Relaxed point defects in Bi2Si2O7 (Aea2)

Each is one defect in a periodic cell, named by the atoms that it adds and removes. Nearby atoms may have rearranged, and its site needn't be the most stable one. Unless it was free, the lattice is the bulk crystal's, which may come from another functional.

F in place of one O atom (Bi16FO55Si16, charge +1), loosely relaxed in r2SCAN:
88
Lattice="11.4522 0 0 5.7261 0 -10.7072 5.7261 10.3689 -2.6768" pbc="T T T"
O 13.754 7.681 -12.571
O 19.485 7.671 -12.503
Si 14.836 8.849 -12.368
O 14.305 10.364 -12.434
O 20.015 10.36 -12.416
Si 20.557 8.851 -12.347
Bi 11.705 6.474 -12.009
Bi 17.409 6.472 -11.924
O 6.981 1.708 -10.91
O 12.72 1.72 -10.92
O 15.573 8.64 -10.917
O 9.861 8.654 -10.904
O 12.975 5.165 -10.822
O 15.817 5.153 -10.827
O 10.097 5.256 -10.789
O 18.745 5.209 -10.749
O 9.167 2.671 -9.891
O 14.886 2.654 -9.879
O 12.018 7.665 -9.88
O 17.759 7.71 -9.874
O 11.509 10.35 -9.764
Si 8.071 1.519 -9.688
Si 13.775 1.509 -9.68
Si 10.957 8.848 -9.682
Si 16.654 8.859 -9.691
Bi 16.775 3.776 -9.362
Bi 8.497 6.496 -9.393
Bi 11.205 3.945 -9.314
Bi 14.079 6.442 -9.316
O 7.332 1.738 -8.24
O 13.036 1.743 -8.241
F 7.065 5.192 -8.159
O 10.194 8.646 -8.245
O 15.913 8.66 -8.241
O 9.86 5.198 -8.145
O 12.769 5.17 -8.123
O 15.633 5.153 -8.15
O 5.103 2.628 -7.237
O 10.891 2.707 -7.178
O 8.023 7.682 -7.206
O 13.743 7.673 -7.219
O 11.425 0.019 -7.102
O 14.255 10.363 -7.137
Si 6.243 1.521 -7.024
Si 11.968 1.528 -7.003
Si 9.108 8.846 -7.015
Si 14.806 8.858 -7.038
Bi 8.884 3.86 -6.596
Bi 14.527 3.938 -6.602
Bi 11.699 6.479 -6.624
Bi 17.401 6.539 -6.526
O 12.718 1.714 -5.561
O 6.958 1.763 -5.568
O 9.847 8.647 -5.564
O 15.533 8.677 -5.578
O 7.272 5.197 -5.504
O 10.145 5.185 -5.443
O 12.985 5.195 -5.425
O 15.843 5.242 -5.442
O 6.232 7.701 -4.568
O 9.153 2.665 -4.53
O 14.874 2.692 -4.502
O 12.032 7.724 -4.534
O 2.875 0.001 -4.42
Si 8.04 1.52 -4.349
Si 13.797 1.515 -4.33
Si 10.925 8.868 -4.336
Si 16.606 8.88 -4.347
Bi 8.404 6.439 -3.98
Bi 5.479 3.924 -3.945
Bi 11.275 3.933 -3.927
Bi 14.084 6.465 -3.928
O 7.316 1.716 -2.893
O 13.052 1.707 -2.883
O 10.195 8.654 -2.886
O 15.889 8.668 -2.891
O 4.188 5.203 -2.762
O 7.077 5.176 -2.797
O 9.898 5.201 -2.802
O 12.776 5.184 -2.737
O 5.179 2.725 -1.833
O 10.901 2.709 -1.829
O 5.686 0.029 -1.739
O 11.416 0.019 -1.743
Si 6.239 1.534 -1.657
Si 11.97 1.527 -1.655
Bi 8.767 3.94 -1.365
Bi 3.087 3.928 -1.265

F in place of one O atom (Bi16FO55Si16, charge -1), loosely relaxed in r2SCAN:
88
Lattice="11.4522 0 0 5.7261 0 -10.7072 5.7261 10.3689 -2.6768" pbc="T T T"
O 19.553 7.643 -12.516
O 13.724 7.736 -12.52
O 19.92 10.328 -12.499
Si 14.832 8.873 -12.366
Si 20.581 8.863 -12.357
Bi 11.636 6.441 -11.99
Bi 17.41 6.424 -11.934
O 6.998 1.725 -10.928
O 12.61 1.714 -10.94
O 15.79 5.151 -10.856
O 15.51 8.721 -10.889
O 9.94 8.823 -10.939
O 10.201 5.139 -10.844
O 12.994 5.154 -10.847
O 18.66 5.164 -10.677
O 14.8 2.628 -9.98
O 17.726 7.816 -9.952
O 8.648 0.034 -9.862
O 9.143 2.704 -9.848
O 11.923 7.503 -9.841
Si 8.071 1.525 -9.696
Si 13.706 1.484 -9.736
Si 10.968 8.779 -9.657
Si 16.615 8.93 -9.694
O 11.772 10.166 -9.658
Bi 16.743 3.668 -9.407
Bi 14.09 6.421 -9.36
Bi 11.209 3.963 -9.284
Bi 8.195 6.616 -9.135
O 7.314 1.636 -8.262
O 13.023 1.711 -8.271
O 15.626 5.114 -8.228
O 10.247 8.684 -8.185
O 15.935 8.691 -8.228
O 9.901 5.214 -8.099
O 12.799 5.18 -8.133
F 6.627 4.171 -7.608
O 4.895 2.234 -7.349
O 13.78 7.674 -7.214
O 7.858 8.206 -7.218
O 14.239 10.364 -7.158
O 11.361 0.091 -7.094
Si 6.224 1.399 -7.046
Si 12.03 1.544 -6.973
O 11.021 2.778 -7.033
Si 14.83 8.864 -7.017
Si 9.188 9.034 -6.977
Bi 17.58 6.448 -6.903
Bi 11.695 6.48 -6.659
Bi 8.89 3.898 -6.576
Bi 14.524 3.959 -6.634
O 12.872 1.583 -5.57
O 6.936 1.801 -5.603
O 7.43 5.317 -5.553
O 15.55 8.725 -5.555
O 12.999 5.205 -5.45
O 15.881 5.192 -5.521
O 9.845 8.593 -5.533
O 10.204 5.227 -5.435
O 9.119 2.67 -4.485
O 14.804 2.918 -4.453
O 6.314 7.74 -4.498
O 12.064 7.725 -4.521
Si 8.003 1.52 -4.368
O 3.319 0.269 -4.281
Si 13.898 1.612 -4.292
Si 10.933 8.832 -4.314
Si 16.662 8.877 -4.35
Bi 5.451 3.969 -3.994
Bi 11.276 3.984 -3.953
Bi 14.111 6.481 -3.953
Bi 8.316 6.564 -3.982
O 7.258 1.679 -2.916
O 13.074 1.71 -2.887
O 10.217 8.615 -2.854
O 15.914 8.702 -2.899
O 4.193 5.236 -2.777
O 7.058 5.219 -2.819
O 9.923 5.229 -2.808
O 12.792 5.206 -2.761
O 5.083 2.672 -1.909
O 11.445 0.034 -1.755
O 10.915 2.717 -1.83
O 5.642 0.003 -1.745
Si 6.168 1.519 -1.694
Si 11.983 1.54 -1.671
Bi 8.766 3.952 -1.423
Bi 3.073 3.965 -1.233

F in place of one O atom (Bi16FO55Si16, atomic moments summing to 0.8 μB), loosely relaxed in r2SCAN:
88
Lattice="11.4522 0 0 5.7261 0 -10.7072 5.7261 10.3689 -2.6768" pbc="T T T"
O 13.72 7.722 -12.55
O 19.553 7.657 -12.504
O 19.951 10.342 -12.535
Si 14.831 8.857 -12.364
Si 20.591 8.873 -12.377
Bi 11.652 6.449 -11.997
Bi 17.402 6.445 -11.908
O 9.943 8.831 -10.958
O 7.001 1.69 -10.923
O 12.62 1.725 -10.933
O 15.795 5.158 -10.85
O 15.542 8.655 -10.903
O 10.146 5.195 -10.803
O 12.972 5.154 -10.832
O 18.682 5.193 -10.694
O 14.798 2.647 -9.945
O 9.157 2.692 -9.871
O 11.959 7.576 -9.875
O 17.746 7.779 -9.908
O 8.639 0.02 -9.79
Si 8.079 1.522 -9.688
Si 13.713 1.488 -9.73
Si 10.97 8.823 -9.674
Si 16.625 8.898 -9.688
O 11.693 10.256 -9.656
Bi 16.755 3.697 -9.394
Bi 11.213 3.959 -9.296
Bi 14.092 6.419 -9.347
Bi 8.309 6.589 -9.219
O 13.031 1.687 -8.261
O 7.327 1.693 -8.25
O 15.612 5.116 -8.206
O 10.221 8.664 -8.222
O 15.91 8.669 -8.234
O 9.919 5.22 -8.097
O 12.791 5.181 -8.125
F 6.821 4.509 -7.874
O 4.99 2.426 -7.309
O 13.735 7.684 -7.241
O 7.917 8.018 -7.189
O 11.36 0.064 -7.093
O 10.997 2.757 -7.073
Si 6.243 1.47 -7.031
Si 12.013 1.525 -6.98
Si 14.787 8.875 -7.049
Si 9.176 8.965 -6.982
Bi 17.468 6.462 -6.659
Bi 8.911 3.873 -6.596
Bi 14.514 3.965 -6.633
Bi 11.692 6.464 -6.643
O 12.836 1.607 -5.569
O 6.954 1.844 -5.589
O 15.496 8.727 -5.582
O 15.909 5.233 -5.514
O 7.385 5.254 -5.521
O 9.88 8.581 -5.548
O 10.17 5.215 -5.413
O 13.005 5.207 -5.433
O 6.212 7.667 -4.64
O 8.493 0.008 -4.511
O 9.142 2.676 -4.48
O 14.831 2.861 -4.475
O 12.073 7.727 -4.499
O 17.198 10.366 -4.456
Si 8.017 1.538 -4.36
Si 16.62 8.867 -4.393
O 3.208 0.187 -4.301
Si 13.878 1.586 -4.302
Si 10.941 8.841 -4.313
Bi 8.391 6.473 -3.962
Bi 5.446 3.94 -3.939
Bi 11.272 3.95 -3.936
Bi 14.078 6.49 -3.912
O 7.269 1.692 -2.909
O 13.072 1.722 -2.887
O 10.202 8.621 -2.867
O 15.921 8.675 -2.924
O 4.18 5.221 -2.765
O 7.069 5.189 -2.802
O 9.908 5.211 -2.797
O 12.764 5.205 -2.74
O 5.104 2.69 -1.895
O 10.91 2.69 -1.824
O 5.644 0.013 -1.746
Si 6.18 1.523 -1.684
Si 11.989 1.516 -1.668
Bi 8.755 3.936 -1.381
Bi 3.063 3.965 -1.224

F in place of one O atom (Bi16FO55Si16, charge +1), loosely relaxed in HSE06:
88
Lattice="11.4522 0 0 5.7261 0 -10.7072 5.7261 10.3689 -2.6768" pbc="T T T"
O 13.751 7.692 -12.576
O 19.482 7.683 -12.509
Si 14.837 8.854 -12.376
Si 20.56 8.854 -12.355
O 14.305 10.366 -12.435
O 20.018 10.36 -12.416
Bi 11.728 6.478 -11.98
Bi 17.431 6.47 -11.889
O 6.989 1.707 -10.926
O 12.73 1.715 -10.933
O 15.581 8.644 -10.932
O 9.871 8.657 -10.919
O 15.842 5.135 -10.836
O 10.126 5.241 -10.786
O 13 5.182 -10.825
O 18.78 5.227 -10.755
O 14.887 2.643 -9.882
O 9.168 2.663 -9.896
O 12.019 7.676 -9.887
O 17.757 7.721 -9.88
O 11.507 10.351 -9.768
Si 8.068 1.517 -9.697
Si 13.772 1.504 -9.687
Si 10.953 8.853 -9.69
Si 16.65 8.865 -9.699
Bi 8.485 6.49 -9.37
Bi 16.749 3.776 -9.339
Bi 11.194 3.939 -9.285
Bi 14.06 6.437 -9.286
O 7.32 1.737 -8.256
O 13.027 1.739 -8.254
O 10.186 8.649 -8.259
O 15.901 8.665 -8.256
O 15.592 5.125 -8.158
F 7.052 5.204 -8.166
O 9.833 5.174 -8.148
O 12.733 5.192 -8.124
O 5.101 2.618 -7.244
O 10.889 2.697 -7.183
O 8.023 7.689 -7.216
O 13.74 7.683 -7.224
O 11.427 0.02 -7.103
O 14.254 10.363 -7.136
Si 6.245 1.517 -7.032
Si 11.971 1.525 -7.01
Si 9.109 8.848 -7.023
Si 14.807 8.862 -7.045
Bi 8.902 3.863 -6.557
Bi 14.544 3.941 -6.569
Bi 11.717 6.485 -6.589
Bi 17.421 6.537 -6.502
O 12.728 1.713 -5.575
O 6.968 1.76 -5.583
O 9.855 8.652 -5.579
O 15.54 8.68 -5.591
O 7.301 5.217 -5.499
O 10.176 5.169 -5.441
O 13.013 5.215 -5.425
O 15.874 5.225 -5.441
O 6.23 7.712 -4.571
O 9.156 2.653 -4.532
O 14.878 2.682 -4.508
O 12.033 7.734 -4.537
O 2.874 0 -4.421
Si 8.037 1.517 -4.356
Si 16.6 8.887 -4.355
Si 13.797 1.512 -4.339
Si 10.922 8.872 -4.345
Bi 8.395 6.436 -3.952
Bi 5.46 3.921 -3.915
Bi 11.259 3.93 -3.899
Bi 14.066 6.467 -3.893
O 7.306 1.715 -2.907
O 13.045 1.705 -2.898
O 10.184 8.658 -2.9
O 15.882 8.671 -2.904
O 4.162 5.185 -2.76
O 7.053 5.192 -2.798
O 9.867 5.177 -2.805
O 12.746 5.201 -2.741
O 5.177 2.715 -1.834
O 10.898 2.698 -1.837
O 5.687 0.029 -1.74
O 11.419 0.019 -1.746
Si 6.242 1.53 -1.664
Si 11.973 1.525 -1.665
Bi 8.78 3.941 -1.338
Bi 3.104 3.929 -1.234

F in place of one O atom (Bi16FO55Si16, atomic moments summing to 0.8 μB), loosely relaxed in HSE06:
88
Lattice="11.4522 0 0 5.7261 0 -10.7072 5.7261 10.3689 -2.6768" pbc="T T T"
O 13.724 7.733 -12.557
O 19.545 7.67 -12.514
O 19.96 10.345 -12.535
Si 14.836 8.863 -12.37
Si 20.592 8.875 -12.385
Bi 11.677 6.452 -11.962
Bi 17.417 6.436 -11.877
O 9.944 8.824 -10.97
O 7.007 1.69 -10.94
O 12.641 1.729 -10.948
O 15.835 5.134 -10.855
O 15.556 8.657 -10.917
O 10.199 5.166 -10.816
O 13.011 5.174 -10.831
O 18.738 5.229 -10.703
O 14.805 2.637 -9.934
O 9.153 2.688 -9.87
O 11.963 7.589 -9.881
O 17.747 7.783 -9.901
O 8.637 0.022 -9.785
Si 8.073 1.521 -9.699
Si 13.714 1.484 -9.732
Si 10.967 8.827 -9.686
Si 16.622 8.898 -9.691
O 11.685 10.259 -9.668
Bi 16.724 3.682 -9.351
Bi 11.2 3.958 -9.268
Bi 14.076 6.424 -9.322
Bi 8.286 6.602 -9.194
O 7.307 1.698 -8.271
O 13.02 1.678 -8.272
O 15.563 5.088 -8.218
O 10.209 8.665 -8.242
O 15.895 8.667 -8.248
O 9.884 5.203 -8.104
O 12.758 5.2 -8.126
F 6.785 4.52 -7.841
O 4.982 2.415 -7.322
O 13.729 7.694 -7.242
O 7.923 8.022 -7.189
O 11.361 0.059 -7.086
O 10.986 2.742 -7.086
Si 14.784 8.879 -7.057
Si 6.24 1.469 -7.041
Si 12.01 1.521 -6.988
Si 9.179 8.97 -6.992
Bi 8.917 3.887 -6.565
Bi 14.518 3.971 -6.601
Bi 11.709 6.473 -6.615
Bi 17.477 6.455 -6.601
O 12.839 1.611 -5.583
O 6.959 1.839 -5.606
O 9.899 8.599 -5.565
O 15.505 8.731 -5.598
O 15.934 5.209 -5.521
O 7.424 5.284 -5.516
O 10.205 5.199 -5.421
O 13.03 5.225 -5.44
O 6.203 7.666 -4.637
O 8.49 0.008 -4.512
O 9.147 2.663 -4.488
O 14.831 2.851 -4.478
O 12.071 7.732 -4.5
O 17.207 10.359 -4.458
Si 8.016 1.538 -4.372
Si 16.614 8.869 -4.4
O 3.207 0.188 -4.313
Si 13.872 1.58 -4.312
Si 10.943 8.848 -4.32
Bi 5.427 3.929 -3.919
Bi 11.251 3.942 -3.918
Bi 8.391 6.473 -3.933
Bi 14.052 6.5 -3.884
O 7.266 1.699 -2.925
O 13.062 1.717 -2.904
O 10.197 8.633 -2.88
O 15.912 8.679 -2.937
O 4.155 5.202 -2.769
O 7.056 5.202 -2.796
O 9.877 5.183 -2.806
O 12.736 5.219 -2.748
O 5.105 2.675 -1.899
O 10.901 2.671 -1.838
O 5.669 0.011 -1.741
Si 6.193 1.522 -1.692
Si 11.989 1.511 -1.68
Bi 8.767 3.946 -1.354
Bi 3.078 3.969 -1.187

F in place of one O atom (Bi16FO55Si16, charge -1), loosely relaxed in HSE06:
88
Lattice="11.4522 0 0 5.7261 0 -10.7072 5.7261 10.3689 -2.6768" pbc="T T T"
O 19.549 7.654 -12.517
O 13.707 7.763 -12.526
O 19.928 10.326 -12.52
Si 14.833 8.877 -12.37
Si 20.583 8.864 -12.369
Bi 11.654 6.439 -11.965
Bi 17.418 6.408 -11.906
O 12.622 1.717 -10.951
O 9.938 8.829 -10.953
O 7.013 1.722 -10.939
O 15.834 5.122 -10.858
O 13.034 5.186 -10.858
O 15.523 8.703 -10.904
O 10.24 5.115 -10.843
O 18.73 5.205 -10.699
O 14.8 2.613 -9.965
O 9.155 2.695 -9.861
O 17.726 7.817 -9.945
O 8.658 0.039 -9.842
O 11.92 7.522 -9.849
Si 8.077 1.526 -9.702
Si 13.701 1.473 -9.743
Si 10.962 8.793 -9.67
Si 16.609 8.924 -9.698
O 11.769 10.176 -9.682
Bi 16.695 3.63 -9.352
Bi 14.073 6.414 -9.334
Bi 11.187 3.948 -9.246
Bi 8.185 6.598 -9.142
O 7.315 1.651 -8.276
O 13.016 1.681 -8.282
O 15.574 5.077 -8.233
O 10.23 8.702 -8.207
O 15.915 8.684 -8.243
O 9.848 5.185 -8.115
O 12.757 5.209 -8.133
F 6.633 4.206 -7.62
O 4.911 2.242 -7.364
O 13.769 7.687 -7.209
O 7.864 8.205 -7.2
O 11.352 0.082 -7.091
Si 6.237 1.404 -7.056
O 11.023 2.76 -7.051
O 14.245 10.365 -7.146
Si 12.03 1.529 -6.981
Si 14.831 8.866 -7.017
Si 9.191 9.035 -6.98
Bi 17.652 6.458 -6.933
Bi 8.902 3.907 -6.551
Bi 14.518 3.972 -6.593
Bi 11.707 6.485 -6.622
O 12.875 1.568 -5.582
O 6.947 1.791 -5.614
O 7.495 5.378 -5.59
O 9.876 8.597 -5.551
O 15.568 8.722 -5.568
O 13.029 5.238 -5.452
O 15.89 5.175 -5.515
O 10.251 5.202 -5.45
O 9.117 2.664 -4.471
O 12.069 7.73 -4.513
O 6.328 7.757 -4.493
Si 8.003 1.519 -4.368
O 14.791 2.904 -4.444
Si 16.663 8.877 -4.354
O 11.385 10.367 -4.41
O 3.309 0.265 -4.269
Si 13.882 1.6 -4.292
Si 10.937 8.835 -4.314
Bi 5.403 3.963 -3.977
Bi 8.277 6.599 -3.957
Bi 11.255 3.98 -3.937
Bi 14.092 6.493 -3.913
O 7.241 1.68 -2.928
O 13.047 1.7 -2.9
O 10.204 8.621 -2.867
O 15.906 8.688 -2.913
O 4.164 5.217 -2.769
O 7.037 5.239 -2.836
O 9.904 5.213 -2.814
O 12.759 5.222 -2.769
O 5.073 2.654 -1.908
O 10.906 2.707 -1.823
O 11.437 0.034 -1.737
Si 6.17 1.517 -1.697
Si 11.977 1.537 -1.669
Bi 8.78 3.974 -1.416
Bi 3.091 3.963 -1.201
